Relaxed point defects in HfTaN (P4/nmm)

Each is one defect in a periodic cell, named by the atoms that it adds and removes. Nearby atoms may have rearranged, and its site needn't be the most stable one. Unless it was free, the lattice is the bulk crystal's, which may come from another functional.

One interstitial C atom (CHf24N24Ta24), relaxed in PBEsol with the lattice free:
73
Lattice="6.4985 0 7.8795 6.4985 0 -7.8795 -6.4985 9.7812 0.0001" pbc="T T T"
N 5.694 2.443 -6.819
N 2.442 5.713 -6.771
Hf 0.81 7.333 -6.754
Hf 4.078 4.08 -6.659
Ta 5.762 2.443 -4.693
Ta 2.442 9.002 -4.708
Ta 2.442 2.443 -4.558
Ta 2.442 5.709 -4.629
Ta -0.769 8.961 -4.644
Ta 4.122 0.812 -3.251
Ta 0.762 4.074 -3.251
Ta 4.122 4.074 -3.251
Ta 7.419 0.902 -3.162
Ta 7.419 3.984 -3.162
Ta 0.83 7.352 -3.237
Ta 4.054 7.352 -3.237
Hf 2.442 2.443 -1.266
Hf 2.442 5.717 -1.165
Hf -4.056 8.951 -1.165
N 0.801 0.805 -1.13
N 4.084 0.805 -1.13
Hf 5.717 2.443 -1.098
N 0.801 4.082 -1.13
N 4.084 4.082 -1.13
Hf -0.826 5.706 -1.13
Hf 5.71 5.706 -1.13
N -2.436 7.328 -1.078
N 0.822 7.34 -1.078
N 4.062 7.34 -1.078
Hf -0.788 8.962 -1.13
Hf 2.442 8.975 -1.062
Hf 5.672 8.962 -1.13
N 7.315 0.799 -1.001
N 10.566 0.799 -1.001
N 7.315 4.087 -1.001
Hf 8.941 2.443 -0.918
N 2.442 2.443 0.842
Hf 0.798 0.782 1.042
Hf 4.086 0.782 1.042
Hf 0.798 4.105 1.042
Hf 4.086 4.105 1.042
N 2.442 5.719 1.026
N -4.056 8.949 1.026
N 5.689 2.443 1.061
N -0.807 5.717 1.069
N 5.691 5.717 1.069
Hf -2.425 7.333 1.126
Hf 0.81 7.335 1.126
Hf 4.074 7.335 1.126
N -0.807 8.951 1.069
N 2.442 8.955 1.108
N 5.691 8.951 1.069
Hf 7.305 0.806 1.22
Hf 10.576 0.806 1.22
N 8.941 2.443 1.22
Hf 7.305 4.08 1.22
Ta 2.442 2.443 2.853
Ta 5.621 2.443 3.186
Ta -0.769 5.706 3.235
Ta 2.442 5.666 3.171
Ta 5.653 5.706 3.235
Ta -0.846 8.961 3.235
Ta 2.442 8.959 3.25
Ta 7.261 0.812 4.629
Ta 0.83 7.316 4.642
Ta 4.054 7.316 4.642
Ta 3.963 0.902 4.718
Ta 3.963 3.984 4.718
C 2.442 2.443 4.895
Hf 5.666 2.443 6.781
Hf 2.442 5.693 6.817
N 0.822 7.328 6.801
N 4.067 4.087 6.878
